Relaxed point defects in HfNb3C4 (R-3m)

Each is one defect in a periodic cell, named by the atoms that it adds and removes. Nearby atoms may have rearranged, and its site needn't be the most stable one. Unless it was free, the lattice is the bulk crystal's, which may come from another functional.

One C vacancy (C35Hf9Nb27), relaxed in r2SCAN:
71
Lattice="1.5972 0.9221 10.4385 -11.1804 -0.9221 -10.4385 -17.5692 -10.1436 -20.8771" pbc="T T T"
C -23.956 -10.139 -24.81
C -22.363 -9.219 -22.232
C -20.749 -8.305 -19.511
C -17.569 -8.3 -19.515
Nb -19.25 -9.175 -18.273
Nb -15.886 -9.172 -18.271
Nb -22.359 -9.25 -18.2
Nb -17.569 -6.494 -18.211
C -19.161 -7.389 -16.946
C -15.977 -7.389 -16.944
Nb -20.73 -8.316 -15.676
Nb -14.41 -8.319 -15.672
Nb -15.947 -5.549 -15.682
Nb -17.567 -8.217 -15.584
C -19.166 -9.222 -14.378
C -15.974 -9.222 -14.381
C -17.569 -6.46 -14.385
C -14.37 -6.456 -14.371
Nb -19.179 -7.405 -13.085
Nb -15.964 -7.413 -13.082
Nb -12.771 -7.374 -13.116
Nb -14.351 -4.605 -13.079
C -17.57 -8.296 -11.797
C -14.376 -8.3 -11.797
C -15.98 -5.526 -11.804
C -12.776 -5.536 -11.793
Hf -14.38 -6.453 -10.455
Hf -17.562 -6.452 -10.448
Hf -11.18 -6.455 -10.419
Hf -12.784 -3.679 -10.448
C -12.791 -7.385 -9.075
C -14.376 -4.609 -9.077
C -11.178 -4.596 -9.073
C -7.983 -4.609 -9.085
C -9.584 -1.844 -9.077
Nb -12.802 -5.517 -7.761
Nb -9.552 -5.515 -7.768
Nb -11.182 -2.862 -7.834
Nb -8.02 -2.747 -7.773
C -11.182 -6.456 -6.487
C -12.77 -3.677 -6.506
C -9.59 -3.678 -6.507
C -6.388 -3.688 -6.513
C -7.998 -0.921 -6.506
Nb -11.178 -4.573 -5.238
Nb -8.017 -4.629 -5.235
Nb -6.391 -1.814 -5.243
Nb -9.511 -1.884 -5.145
C -9.588 -5.536 -3.929
C -11.181 -2.766 -3.939
C -7.99 -2.763 -3.947
C -4.788 -2.764 -3.945
Nb -6.388 -3.688 -2.664
Nb -9.614 -3.685 -2.646
Nb -8.013 -0.897 -2.643
Nb -4.774 -0.905 -2.641
C -7.981 -4.608 -1.366
C -6.387 -1.855 -1.366
C -9.581 -1.847 -1.358
C -3.199 -1.847 -1.354
Hf -7.98 -2.761 -0.009
Hf -4.794 -2.768 0.024
Hf -6.39 -0.006 -0.016
Hf -3.189 -0.01 -0.009
Hf -0.003 -0.002 0.038
C -4.791 -0.924 1.361
C -1.596 -0.921 1.363
Nb -3.155 -1.822 2.665
C -3.181 0.001 3.932
Nb -1.671 -0.964 5.295
Nb 0.005 0.003 7.74
